Relaxed surfaces of BeAl2ZnTe2As2 (P-421m)

Miller indices refer to the conventional cell with roughly a = 5.8 Å, c = 11.6 Å. A slab's termination, or an adsorbate's site, needn't be the most stable one. Unless it was free, the lattice is the bulk crystal's, which may come from another functional.

A (001) slab (4 Al, 4 As, 2 Be, 4 Te and 2 Zn atoms), relaxed in r2SCAN with the first 4 atoms held:
16
Lattice="5.7741 0 0 0 5.7741 0 0 0 24.166" pbc="T T F"
Al 2.887 0 11.596
Zn 0 2.887 11.635
As 1.452 1.435 12.92
As 4.322 4.339 12.92
Te 1.011 1.876 7.093
Te 4.756 3.905 7.092
Be 5.77 0.004 8.494
Be 2.883 2.891 8.494
Te 4.278 1.398 9.882
Te 1.489 4.383 9.882
Al 0.024 0.029 14.328
Al 2.858 2.863 14.328
As 4.333 1.441 15.741
As 1.446 4.328 15.741
Al 5.192 3.469 16.677
Zn 3.46 5.202 16.745

A (102) slab (12 Al, 12 As, 6 Be, 12 Te and 6 Zn atoms), relaxed in r2SCAN:
48
Lattice="5.7741 0 0 0 16.375 0 0 0 24.8063" pbc="T T F"
Te 1.323 10.279 7.016
As 1.523 1.961 7.06
Te 1.563 6.306 7.132
As 1.523 14.375 7.187
Zn 0.467 3.998 7.675
Al 0.332 0.009 7.84
Be 0.33 8.242 7.766
Al 0.227 12.492 7.874
Al 2.796 1.972 9.106
Be 2.792 6.205 9.231
Te 4.234 8.211 9.263
Zn 2.722 10.429 9.337
Al 2.794 14.37 9.311
As 4.219 0.013 9.353
Te 4.248 4.205 9.374
As 4.207 12.36 9.437
Te 1.362 6.164 11.278
As 1.363 14.343 11.347
Zn 5.691 16.296 11.305
Te 1.395 2.164 11.412
Be 5.7 4.15 11.389
As 1.348 10.332 11.361
Al 5.677 12.339 11.444
Al 5.675 8.39 11.507
Al 2.788 14.267 13.3
Be 2.813 2.131 13.417
Te 4.283 4.118 13.394
Al 2.79 10.317 13.362
As 4.235 12.324 13.445
Te 4.249 0.118 13.528
Zn 2.804 6.36 13.501
As 4.25 8.313 13.459
Te 1.361 2.076 15.432
As 1.32 10.296 15.369
As 1.332 6.269 15.453
Al 5.681 8.286 15.496
Zn 5.609 12.227 15.469
Te 1.347 14.445 15.544
Be 5.679 0.076 15.575
Al 5.683 4.309 15.7
Al 3.114 10.164 16.932
Al 3.219 6.273 16.966
Be 3.217 14.414 17.04
Zn 3.354 2.284 17.131
As 4.41 8.281 17.619
As 4.41 4.32 17.746
Te 4.45 16.351 17.674
Te 4.21 12.377 17.79

A (110) slab (12 Al, 12 As, 6 Be, 12 Te and 6 Zn atoms), relaxed in r2SCAN with the first 16 atoms held:
48
Lattice="8.1658 0 0 0 11.6094 0 0 0 24.4791" pbc="T T F"
Be 0 0 11.225
Be 4.083 0 11.225
Te 2.041 1.381 11.228
Te 6.124 1.381 11.222
Al 0 5.805 11.225
Al 4.083 5.805 11.225
As 2.041 7.201 11.237
As 6.124 7.201 11.213
Zn 2.041 3.124 13.266
Al 6.124 3.085 13.266
As 4.095 4.409 13.266
As 8.154 4.409 13.266
Al 2.041 8.525 13.266
Zn 6.124 8.486 13.266
Te 4.086 10.228 13.266
Te 8.163 10.228 13.266
Te 6.124 1.418 6.877
As 2.041 7.341 6.857
Te 2.041 1.449 6.988
As 6.124 7.348 7.019
Be 4.127 0.377 7.626
Be 8.122 0.377 7.626
Al 0.052 6.216 7.639
Al 4.031 6.216 7.639
Zn 6.124 3.032 9.03
Al 2.041 3.063 9.114
Zn 2.041 8.378 9.084
Al 6.124 8.512 9.146
As 4.089 4.361 9.201
As 8.16 4.361 9.201
Te 0.023 10.205 9.215
Te 4.06 10.205 9.215
As 2.041 7.136 15.235
Be 4.088 0.002 15.344
Be 8.161 0.002 15.344
As 6.124 7.117 15.276
Te 2.041 1.375 15.369
Te 6.124 1.388 15.353
Al 0.012 5.727 15.38
Al 4.071 5.727 15.38
Zn 2.041 8.91 16.769
Al 6.124 8.941 16.752
Al 2.041 3.52 16.956
Zn 6.124 3.517 16.998
As 0.018 4.602 17.536
As 4.065 4.602 17.536
Te 4.091 10.33 17.483
Te 8.158 10.33 17.483

A (100) slab (8 Al, 8 As, 4 Be, 8 Te and 4 Zn atoms), relaxed in r2SCAN:
32
Lattice="5.7741 0 0 0 11.6094 0 0 0 28.6953" pbc="T T F"
Zn 0.113 8.574 8.347
Te 4.201 10.383 8.532
As 1.661 6.919 8.565
Al 2.877 8.494 9.984
Al 0.417 6.085 10.508
Be 5.36 11.283 10.459
Te 4.179 1.493 11.354
As 1.579 4.216 11.389
As 4.282 7.206 11.5
Te 1.452 10.221 11.487
Al 5.747 3.099 12.828
Be 2.902 0.083 12.902
Al 2.826 5.708 12.911
Zn 5.736 8.499 12.993
Te 1.384 1.369 14.332
As 4.356 4.409 14.338
As 1.469 7.2 14.357
Te 4.271 10.241 14.363
Zn 2.849 3.11 15.702
Al 5.713 5.901 15.784
Be 0.015 11.526 15.793
Al 2.86 8.51 15.867
Te 4.339 1.388 17.208
As 1.394 4.403 17.196
As 4.466 7.393 17.306
Te 1.292 10.117 17.342
Be 2.473 0.326 18.237
Al 3.305 5.524 18.187
Al 5.764 3.115 18.712
As 4.548 4.69 20.13
Te 1.314 1.226 20.164
Zn 3 3.035 20.348
